Relaxed crystal structures

MnTiO4 (Cmmm), relaxed in r2SCANh:
{"group": "Cmmm", "cell": {"a": 6.369, "b": 6.306, "c": 2.903}, "sites": [["Ti", "2a", 0, 0, 0], ["Mn", "2c", 0.5, 0, 0.5], ["O", "4g", 0.3102, 0, 0], ["O", "4j", 0, 0.2004, 0.5]]}

TiTeO5 (P21/c), relaxed in r2SCAN:
{"group": "P2_1/n", "cell": {"a": 12.582, "b": 4.75, "c": 5.353, "beta": 103.74}, "sites": [["Ti", "4e", 0.1315, 0.2555, 0.2712], ["Te", "4e", 0.8558, 0.2615, 0.2104], ["O", "4e", -0.0052, 0.0987, 0.251], ["O", "4e", 0.1052, 0.421, 0.9612], ["O", "4e", 0.8926, 0.4338, 0.5318], ["O", "4e", 0.2978, 0.4091, 0.3821], ["O", "4e", 0.7035, 0.4374, 0.1279]]}

Tl2TiO5 (Pnma), relaxed in r2SCAN:
{"group": "Pnma", "cell": {"a": 7.43, "b": 3.605, "c": 15.373}, "sites": [["Tl", "4c", 0.1019, 0.25, 0.0815], ["Tl", "4c", 0.3274, 0.75, 0.241], ["Ti", "4c", 0.1022, 0.25, 0.424], ["O", "4c", 0.2316, 0.25, 0.3241], ["O", "4c", 0.3399, 0.25, 0.4935], ["O", "4c", 0.3734, 0.25, 0.1473], ["O", "4c", 0.0609, 0.75, 0.1748], ["O", "4c", 0.0704, 0.75, 0.4538]]}

Mn2TiO6 (Pnnm), relaxed in r2SCAN:
{"group": "Pnnm", "cell": {"a": 13.377, "b": 4.46, "c": 2.893}, "sites": [["Ti", "2a", 0, 0, 0], ["Mn", "4g", 0.3302, 0.0023, 0], ["O", "4g", 0.1055, 0.3134, 0], ["O", "4g", 0.4325, 0.2999, 0], ["O", "4g", 0.2334, 0.6972, 0]]}

TiAs2O7 (P21/c), relaxed in r2SCAN:
{"group": "P2_1/n", "cell": {"a": 5.094, "b": 13.046, "c": 8.422, "beta": 90.52}, "sites": [["Ti", "4e", 0.2194, 0.363, 0.3388], ["As", "4e", 0.6905, 0.2108, 0.4515], ["As", "4e", 0.7206, 0.529, 0.2971], ["O", "4e", 0.524, 0.4306, 0.2537], ["O", "4e", 1.0338, 0.493, 0.317], ["O", "4e", 0.3703, 0.3972, 0.5516], ["O", "4e", 0.677, 0.5977, 0.1214], ["O", "4e", 0.4244, 0.2363, 0.3425], ["O", "4e", 0.9244, 0.2998, 0.4466], ["O", "4e", 0.0992, 0.3194, 0.1353]]}

MnTi2O6 (Pnnm), relaxed in r2SCAN:
{"group": "Pnnm", "cell": {"a": 13.604, "b": 4.532, "c": 2.924}, "sites": [["Mn", "2a", 0, 0, 0], ["Ti", "4g", 0.3363, 1, 0], ["O", "4g", 0.0981, 0.2945, 0], ["O", "4g", 0.4371, 0.3097, 0], ["O", "4g", 0.2298, 0.6898, 0]]}

MnTi2O6 (I41/amd), relaxed in r2SCAN:
{"group": "I4_1/amd", "origin": 1, "cell": {"a": 3.745, "c": 28.319}, "sites": [["Mn", "4a", 0, 0, 0], ["Ti", "8e", 0, 0, 0.3318], ["O", "8e", 0, 0, 0.0663], ["O", "8e", 0, 0, 0.2621], ["O", "8e", 0, 0, 0.4025]]}

MnTiO4 (P21212), relaxed in r2SCAN:
{"group": "P2_12_12", "cell": {"a": 4.855, "b": 4.402, "c": 5.406}, "sites": [["Mn", "2a", 0, 0, 0.902], ["Ti", "2b", 0, 0.5, 0.4001], ["O", "4c", 0.1733, 0.2633, 0.1294], ["O", "4c", 0.3356, 0.726, 0.3594]]}

MnTi2O6 (P21/c), relaxed in r2SCAN:
{"group": "P2_1/c", "cell": {"a": 7.408, "b": 4.532, "c": 5.384, "beta": 94.97}, "sites": [["Mn", "2a", 0, 0, 0], ["Ti", "4e", 0.3276, 0.0034, 0.3428], ["O", "4e", 0.0959, 0.2038, 0.2926], ["O", "4e", 0.2258, 0.6881, 0.5333], ["O", "4e", 0.4355, 0.1932, 0.6333]]}

MnTi2O6 (Cmmm), relaxed in r2SCAN:
{"group": "Cmmm", "cell": {"a": 19.219, "b": 6.413, "c": 2.926}, "sites": [["Mn", "2a", 0, 0, 0], ["Mn", "2c", 0.5, 0, 0.5], ["Ti", "4g", 0.3343, 0, 0], ["Ti", "4h", 0.1647, 0, 0.5], ["O", "4g", 0.0982, 0, 0], ["O", "4g", 0.2307, 0, 0], ["O", "4g", 0.4373, 0, 0], ["O", "4j", 0, 0.1945, 0.5], ["O", "8q", 0.3345, 0.1954, 0.5]]}

MnTi2O6 (Pbcn), relaxed in r2SCAN:
{"group": "Pbcn", "cell": {"a": 13.367, "b": 5.425, "c": 4.877}, "sites": [["Mn", "4c", 0, 0.1452, 0.25], ["Ti", "8d", 0.1641, 0.3337, 0.7294], ["O", "8d", 0.0866, 0.377, 0.4065], ["O", "8d", 0.0748, 0.1126, 0.9221], ["O", "8d", 0.2587, 0.1178, 0.5706]]}
